Relaxed surfaces of Cd2GeSiAs4 (I-4)

Miller indices refer to the conventional cell with roughly a = 6.0 Å, c = 11.3 Å. A slab's termination, or an adsorbate's site, needn't be the most stable one. Unless it was free, the lattice is the bulk crystal's, which may come from another functional.

A (100) slab with N added as an adsorbate (As12Cd6Ge3NSi3, net moment 1 μB), relaxed in RPBE with the first 14 atoms held:
25
Lattice="6.0824 0 0 0 11.391 0 0 0 23.4193" pbc="T T F"
As 4.194 3.34 5.93
As 2.138 1.779 6.15
Si 6.067 2.728 7.531
Ge 3.424 0.01 7.569
Cd 3.403 5.251 7.577
Cd 5.413 9.472 7.643
As 1.212 4.387 8.837
As 1.82 9.854 8.841
As 4.52 7.232 9.047
As 4.75 1.454 9.07
Cd 3.041 3.023 10.46
Ge 0 5.857 10.46
Si 3.041 8.494 10.46
Cd 0 11.052 10.46
As 1.61 7.145 11.84
As 1.391 1.45 11.922
As 4.12 9.94 12.039
As 4.896 4.381 12.051
Cd 0.354 9.168 13.116
Si 0.069 2.762 13.432
Cd 2.764 5.175 13.38
Ge 2.282 11.097 13.435
N 4.899 1.897 14.169
As 3.431 1.572 15.041
As 1.635 3.545 15.088

A (100) slab with N added as an adsorbate (As12Cd6Ge3NSi3, net moment 1 μB), relaxed in RPBE with the first 14 atoms held:
25
Lattice="6.0824 0 0 0 11.391 0 0 0 23.4193" pbc="T T F"
As 4.194 3.34 5.93
As 2.138 1.779 6.15
Si 6.067 2.728 7.531
Ge 3.424 0.01 7.569
Cd 3.403 5.251 7.577
Cd 5.413 9.472 7.643
As 1.212 4.387 8.837
As 1.82 9.854 8.841
As 4.52 7.232 9.047
As 4.75 1.454 9.07
Cd 3.041 3.023 10.46
Ge 0 5.857 10.46
Si 3.041 8.494 10.46
Cd 0 11.052 10.46
As 1.556 7.228 11.84
As 1.368 1.446 11.978
As 4.185 9.86 12.043
As 4.898 4.384 12.089
Cd 0.445 9.307 13.268
Si 0.235 2.948 13.421
Cd 2.788 5.388 13.361
Ge 2.456 11.14 13.461
N 3.723 0.509 14.591
As 3.96 2.176 15.054
As 1.77 3.691 15.099
